Relaxed structures from a DFT study of a neutral Ge atom on Al's site in clean AlN(11-20)

They can include metastable forms, forms that only their symmetry keeps from distorting, and reference structures, such as a clean host or a free molecule. Many lattices were held, and may come from another functional. Learned potentials proposed many of the starting structures, and made any amorphous part.

A slab (63 Al, 1 Ge, 16 H and 64 N atoms, net moment 1 μB), relaxed in r2SCAN+rVV10 with the first 32 atoms held:
144
Lattice="10.7519 0 0 0 9.9456 0 0 0 25" pbc="T T F"
H 1.041 1.994 6
H 6.417 1.994 6
H 4.335 4.48 6
H 9.71 4.48 6
H 1.041 6.966 6
H 6.417 6.966 6
H 4.335 9.453 6
H 9.71 9.453 6
H 4.064 2.213 6.469
H 9.44 2.213 6.469
H 1.312 4.699 6.469
H 6.688 4.699 6.469
H 4.064 7.186 6.469
H 9.44 7.186 6.469
H 1.312 9.672 6.469
H 6.688 9.672 6.469
Al 3.584 0 7.3
Al 8.96 0 7.3
N 3.584 1.898 7.3
N 8.96 1.898 7.3
Al 1.792 2.486 7.3
Al 7.168 2.486 7.3
N 1.792 4.385 7.3
N 7.168 4.385 7.3
Al 3.584 4.973 7.3
Al 8.96 4.973 7.3
N 3.584 6.871 7.3
N 8.96 6.871 7.3
Al 1.792 7.459 7.3
Al 7.168 7.459 7.3
N 1.792 9.357 7.3
N 7.168 9.357 7.3
Al 0.872 0.022 8.845
Al 6.247 0.023 8.842
Al 4.502 2.504 8.845
Al 9.881 2.503 8.845
Al 0.871 4.992 8.844
Al 6.235 5.002 8.825
Al 4.501 7.487 8.842
Al 9.884 7.483 8.842
N 0.912 1.912 8.862
N 6.288 1.915 8.864
N 4.467 4.396 8.864
N 9.833 4.394 8.865
N 0.911 6.88 8.861
N 6.286 6.882 8.865
N 4.466 9.373 8.862
N 9.84 9.37 8.862
Al 3.574 0.014 10.409
Al 8.958 0.013 10.413
N 3.592 1.914 10.388
N 8.966 1.913 10.387
Al 1.796 2.496 10.413
Al 7.178 2.471 10.413
N 1.789 4.395 10.388
N 7.154 4.399 10.4
Al 3.565 4.994 10.391
Al 8.979 4.994 10.415
N 3.592 6.883 10.384
N 8.965 6.883 10.385
Al 1.794 7.475 10.41
Al 7.189 7.487 10.39
N 1.786 9.37 10.384
N 7.159 9.372 10.388
N 0.898 1.908 11.949
N 6.276 1.912 11.95
N 4.494 4.396 11.945
N 9.851 4.394 11.95
N 0.898 6.88 11.945
N 6.274 6.872 11.944
N 4.481 9.369 11.946
N 9.852 9.368 11.948
Al 0.893 0.01 11.955
Al 6.269 0.014 11.957
Al 4.481 2.466 11.959
Al 9.861 2.493 11.96
Al 0.896 4.984 11.956
Ge 6.272 4.988 11.964
Al 4.456 7.484 11.954
Al 9.862 7.474 11.957
Al 3.579 0.007 13.523
Al 8.96 0.006 13.519
N 3.585 1.905 13.492
N 8.959 1.905 13.495
Al 1.792 2.489 13.52
Al 7.17 2.466 13.528
N 1.798 4.388 13.483
N 7.158 4.392 13.482
Al 3.574 4.987 13.545
Al 8.981 4.985 13.524
N 3.585 6.876 13.485
N 8.958 6.874 13.487
Al 1.789 7.467 13.516
Al 7.182 7.477 13.543
N 1.791 9.362 13.489
N 7.164 9.361 13.485
N 6.281 1.899 15.049
N 4.478 4.383 15.041
N 9.85 4.385 15.045
N 0.9 6.871 15.041
N 6.276 6.869 15.035
N 4.47 9.363 15.048
N 9.844 9.359 15.048
Al 0.886 0.004 15.051
Al 6.265 0.003 15.061
N 0.903 1.903 15.051
Al 4.488 2.487 15.065
Al 9.859 2.487 15.066
Al 0.895 4.971 15.056
Al 6.256 4.98 15.126
Al 4.486 7.465 15.057
Al 9.86 7.46 15.06
N 3.585 1.886 16.609
N 8.961 1.876 16.614
N 1.815 4.373 16.592
N 7.176 4.366 16.605
N 3.572 6.854 16.582
N 8.959 6.851 16.6
N 1.787 9.342 16.593
N 7.167 9.326 16.591
Al 1.812 2.48 16.668
Al 7.179 2.489 16.684
Al 3.608 4.963 16.677
Al 8.935 4.954 16.678
Al 1.804 7.449 16.651
Al 7.166 7.426 16.671
Al 3.565 9.939 16.667
Al 8.937 9.929 16.667
Al 6.093 0.035 17.975
Al 0.739 0.072 17.978
Al 4.65 2.597 17.994
Al 10.013 2.568 17.993
Al 0.772 5.06 17.97
Al 4.628 7.515 17.969
Al 9.999 7.525 17.991
N 0.896 1.84 18.134
N 6.25 1.798 18.108
N 9.902 4.336 18.114
N 4.506 4.36 18.134
N 0.899 6.832 18.129
N 6.257 6.84 18.12
N 4.445 9.287 18.136
N 9.856 9.298 18.134
Al 6.259 5.004 18.3

A slab (63 Al, 1 Ge, 16 H and 64 N atoms, net moment 1 μB), relaxed in r2SCAN+rVV10 with the first 32 atoms held:
144
Lattice="10.7519 0 0 0 9.9456 0 0 0 25" pbc="T T F"
H 1.041 1.994 6
H 6.417 1.994 6
H 4.335 4.48 6
H 9.71 4.48 6
H 1.041 6.966 6
H 6.417 6.966 6
H 4.335 9.453 6
H 9.71 9.453 6
H 4.064 2.213 6.469
H 9.44 2.213 6.469
H 1.312 4.699 6.469
H 6.688 4.699 6.469
H 4.064 7.186 6.469
H 9.44 7.186 6.469
H 1.312 9.672 6.469
H 6.688 9.672 6.469
Al 3.584 0 7.3
Al 8.96 0 7.3
N 3.584 1.898 7.3
N 8.96 1.898 7.3
Al 1.792 2.486 7.3
Al 7.168 2.486 7.3
N 1.792 4.385 7.3
N 7.168 4.385 7.3
Al 3.584 4.973 7.3
Al 8.96 4.973 7.3
N 3.584 6.871 7.3
N 8.96 6.871 7.3
Al 1.792 7.459 7.3
Al 7.168 7.459 7.3
N 1.792 9.357 7.3
N 7.168 9.357 7.3
Al 0.869 0.023 8.842
Al 6.238 0.02 8.834
Al 4.499 2.506 8.844
Al 9.882 2.511 8.84
N 9.865 4.4 8.849
Al 0.882 4.999 8.837
Al 6.248 4.993 8.845
Al 9.881 7.481 8.84
N 0.91 1.91 8.864
N 6.275 1.899 8.852
N 4.461 4.394 8.872
N 0.912 6.887 8.866
N 6.291 6.887 8.874
Al 4.501 7.475 8.85
N 4.458 9.362 8.868
N 9.84 9.366 8.863
N 7.261 4.319 10.298
Al 3.559 0.016 10.401
Al 8.96 0.014 10.406
N 3.573 1.903 10.38
N 8.983 1.896 10.389
Al 7.186 2.45 10.389
Al 1.79 2.508 10.409
N 1.773 4.406 10.392
Al 3.57 4.988 10.416
Al 8.992 4.99 10.386
N 3.584 6.89 10.405
N 8.96 6.889 10.392
Al 1.788 7.476 10.413
Al 7.181 7.514 10.401
N 1.771 9.371 10.396
N 7.161 9.4 10.384
Ge 6.181 5.045 11.823
N 6.25 1.912 11.941
Al 9.85 2.51 11.945
Al 0.88 0.02 11.953
Al 6.255 0.008 11.953
N 0.888 1.919 11.96
Al 4.438 2.449 11.961
N 4.323 4.318 12.013
N 9.842 4.409 11.956
Al 0.882 4.991 11.952
N 0.884 6.89 11.962
N 6.282 7.051 11.993
Al 4.454 7.514 11.961
Al 9.845 7.482 11.955
N 4.447 9.401 11.966
N 9.839 9.377 11.967
N 7.108 4.429 13.444
Al 3.552 0.016 13.529
Al 8.946 0.042 13.515
N 3.551 1.899 13.529
N 8.936 1.94 13.495
Al 1.768 2.509 13.52
Al 7.133 2.505 13.488
N 1.737 4.407 13.527
Al 3.517 4.992 13.548
Al 8.93 5.007 13.492
N 3.565 6.892 13.508
N 8.942 6.901 13.508
Al 1.768 7.479 13.519
N 1.764 9.374 13.513
N 7.157 9.422 13.527
Al 7.171 7.535 13.551
Al 9.828 2.519 15.045
Al 6.224 5.011 15.03
Al 0.865 0.027 15.053
Al 6.24 0.046 15.057
N 0.872 1.928 15.07
N 6.251 1.947 15.056
Al 4.451 2.515 15.054
N 4.434 4.417 15.078
N 9.795 4.419 15.058
Al 0.842 5.001 15.058
N 0.879 6.9 15.074
N 6.26 6.907 15.068
Al 4.462 7.487 15.054
Al 9.839 7.491 15.053
N 4.449 9.385 15.076
N 9.822 9.391 15.069
N 3.554 1.917 16.625
N 8.928 1.919 16.613
N 1.753 4.403 16.624
N 7.13 4.409 16.595
N 3.558 6.89 16.624
N 8.933 6.894 16.619
N 1.763 9.376 16.625
N 7.138 9.381 16.623
Al 3.543 0.019 16.668
Al 8.918 0.023 16.661
Al 1.772 2.506 16.664
Al 7.15 2.514 16.651
Al 3.534 4.994 16.671
Al 8.908 4.998 16.655
Al 1.777 7.479 16.668
Al 7.154 7.484 16.667
Al 0.705 0.127 17.982
Al 6.086 0.13 17.983
Al 4.608 2.613 17.982
Al 9.979 2.613 17.974
Al 0.698 5.098 17.984
Al 6.082 5.096 17.97
Al 4.613 7.585 17.984
Al 9.985 7.586 17.981
N 6.245 1.899 18.143
N 9.814 4.38 18.144
N 0.861 1.895 18.153
N 4.447 4.38 18.156
N 0.866 6.864 18.156
N 6.247 6.863 18.152
N 4.453 9.352 18.157
N 9.823 9.354 18.152
